Relaxed surfaces of CsHf2BiS6 (C2/m)

Miller indices refer to the conventional cell with roughly a = 16.6 Å, b = 3.8 Å, c = 19.7 Å, beta = 97.7°. A slab's termination, or an adsorbate's site, needn't be the most stable one. Unless it was free, the lattice is the bulk crystal's, which may come from another functional.

A (31-1) slab (12 Bi, 12 Cs, 24 Hf and 72 S atoms), relaxed in r2SCAN+rVV10 with the first 35 atoms held:
120
Lattice="10.1595 0 0 -4.2188 19.7213 0 0 0 36.9201" pbc="T T F"
Hf -0.539 18.393 15.817
Bi 1.674 8.406 15.897
S 4.616 0.962 16.248
S 2.601 11.022 16.293
S -0.859 9.243 16.399
S -2.875 19.303 16.444
Bi 0.068 11.859 16.795
Hf 2.281 1.872 16.875
S 0.926 14.531 17.139
Cs 4.354 13.913 17.221
S -2.45 13.181 17.264
S 3.337 4.14 17.388
S 0.026 2.845 17.552
Hf -1.424 15.346 17.766
Hf 1.065 5.191 18.047
S -0.384 17.692 18.261
S 6.465 16.397 18.425
S 2.092 7.356 18.549
Cs 5.448 6.624 18.592
S -1.284 6.006 18.674
Hf -2.639 18.665 18.937
Bi -0.426 8.678 19.018
S 2.517 1.234 19.368
S 0.501 11.294 19.414
S 7.201 9.515 19.519
S 5.185 19.575 19.565
Bi -2.032 12.131 19.915
Hf 0.181 2.144 19.996
Cs 2.254 14.185 20.341
S -1.174 14.803 20.26
S 5.609 13.453 20.384
S 1.237 4.412 20.509
S 8.086 3.117 20.673
Hf 6.636 15.618 20.886
Hf -1.034 5.463 21.167
Cs 2.07 5.9 8.393
S 7.075 1.774 8.565
S 8.917 5.661 8.702
Hf 7.329 4.05 9.245
S 5.156 5.071 9.38
Bi 6.22 8.028 9.761
S 3.713 8.621 9.99
S 7.049 10.395 10.198
S 1.083 18.81 10.33
Bi 4.593 11.571 10.531
Cs -1.316 13.339 10.523
Hf 6.142 1.239 10.804
S 2.008 12.755 10.946
S 5.272 14.073 11.026
S 4.055 2.358 11.376
S 7.472 3.511 11.583
Hf 5.182 4.664 11.88
Hf 3.061 14.812 11.875
Cs -0.402 6.171 12.048
S 3.764 17.133 12.048
S 6.352 6.918 12.174
S 0.586 15.74 12.209
S 2.899 5.514 12.413
Hf 1.583 18.021 12.617
Bi 3.776 8.193 12.685
S 4.721 10.806 12.997
S 6.645 0.668 13.175
S 1.268 8.986 13.213
S -0.854 19.027 13.386
Bi 2.129 11.619 13.6
Hf 4.291 1.541 13.825
S -0.309 12.879 14.096
Cs 6.583 13.512 14.077
S 3.065 14.199 14.21
S 5.387 3.883 14.296
S 2.085 2.604 14.451
Hf 0.635 15.103 14.669
Hf 3.148 4.953 14.934
S 1.678 17.403 15.163
S 4.208 7.129 15.349
S -1.616 16.112 15.311
Cs 7.601 6.346 15.386
S 0.807 5.739 15.54
S -2.442 17.951 21.377
S 4.376 16.642 21.56
S -0.047 7.642 21.721
S 6.765 6.238 21.781
Cs 3.252 6.936 21.8
Hf 5.485 18.915 21.979
Bi 7.625 8.845 22.213
S 7.377 0.182 22.499
S 0.488 1.49 22.461
S -1.637 11.507 22.565
S 5.049 9.741 22.803
Hf 8.376 2.534 23.05
Bi 6.043 12.316 23.126
S 6.872 15.047 23.419
S -0.82 4.731 23.598
S 3.452 13.629 23.619
Cs 0.036 14.255 23.582
S 6.058 3.362 23.778
Hf 4.591 15.833 24.036
Hf 6.854 5.817 24.379
S 2.213 16.953 24.362
S 5.631 18.199 24.434
Hf 3.408 19.212 24.831
S 4.559 6.543 24.853
S 7.859 7.993 24.854
S 5.309 0.484 25.303
Bi 5.176 9.112 25.31
S 8.702 1.695 25.509
Cs 0.942 7.167 25.493
S 2.743 10.191 25.648
S 6.18 11.928 25.742
Hf 6.593 2.756 26.125
Bi 3.584 12.594 26.066
S 4.555 15.457 26.507
S 7.36 4.924 26.655
Hf 2.207 16.298 26.714
S 1.171 14.188 26.794
Cs -2.235 14.929 27.131
S 3.506 18.546 27.348
Hf 1.35 19.535 27.556
S 0.223 17.435 27.848
S 5.797 2.042 28.385

A (31-2) slab (8 Bi, 8 Cs, 16 Hf and 48 S atoms), relaxed in r2SCAN+rVV10 with the first 34 atoms held:
80
Lattice="10.1595 0 0 3.841 20.2353 0 0 0 28.1379" pbc="T T F"
S 2.126 2.728 11.822
Hf 3.165 5.122 11.949
S 4.192 7.339 12.112
Cs 7.547 6.623 12.267
S 10.975 6.025 12.443
Bi 1.674 8.718 12.371
S 2.601 11.364 12.359
S 9.3 9.622 12.738
Bi 10.227 12.267 12.725
S 11.085 14.961 12.653
Cs 4.354 14.363 12.83
S 7.709 13.646 12.985
Hf 8.736 15.863 13.147
S 9.775 18.257 13.274
S 6.465 17.003 13.636
Hf 7.52 19.323 13.793
S 4.616 1.417 13.865
S 1.344 0.083 14.273
Hf 2.281 2.413 14.345
S 3.337 4.732 14.502
S 10.185 3.478 14.864
Hf 11.225 5.872 14.991
S 2.092 8.089 15.153
Cs 5.448 7.373 15.308
Bi 9.733 9.468 15.413
S 10.66 12.113 15.4
S 8.876 6.775 15.484
S 8.985 15.711 15.695
S 7.201 10.372 15.779
Bi 8.128 13.017 15.767
Cs 12.413 15.112 15.871
S 5.609 14.396 16.026
Hf 6.636 16.613 16.188
S 7.676 19.007 16.316
S 7.213 3.06 8.003
S 9.429 18.998 8.183
Hf 6.118 1.009 8.668
Cs 9.862 5.436 8.789
S 4.007 2.064 8.945
S 6.518 6.414 9.021
Hf 5.413 4.346 9.25
S 3.097 5.245 9.432
Cs 6.708 13.45 9.393
Bi 4.105 8.077 9.518
S 4.929 10.521 9.642
S 11.682 8.781 9.704
Bi 2.485 11.622 9.748
S 3.137 14.238 9.699
S 10.017 12.927 9.843
S 11.838 17.449 10.21
Hf 11.075 15.102 10.27
S 8.599 16.178 10.58
Hf 9.689 18.408 10.636
S 6.655 0.675 10.965
S 7.219 19.538 11.287
Hf 4.263 1.571 11.434
S 5.483 3.943 11.653
S 4.319 17.792 16.485
Hf 5.539 20.164 16.704
S 2.582 2.197 16.851
S 9.464 0.825 17.173
Hf 10.272 3.328 17.502
S 1.202 5.557 17.558
S 8.123 4.286 17.928
Hf 8.885 6.633 17.868
S 9.944 8.808 18.295
S 6.664 7.497 18.439
Bi 7.316 10.113 18.39
S 8.279 12.954 18.434
S 4.872 11.214 18.496
Bi 5.697 13.658 18.62
Cs 3.093 8.285 18.745
S 6.704 16.49 18.706
Hf 4.388 17.389 18.888
S 3.283 15.321 19.117
S 5.794 19.671 19.193
Cs 10.099 16.299 19.349
Hf 10.002 0.491 19.47
S 10.532 2.737 19.955
S 12.748 18.675 20.135
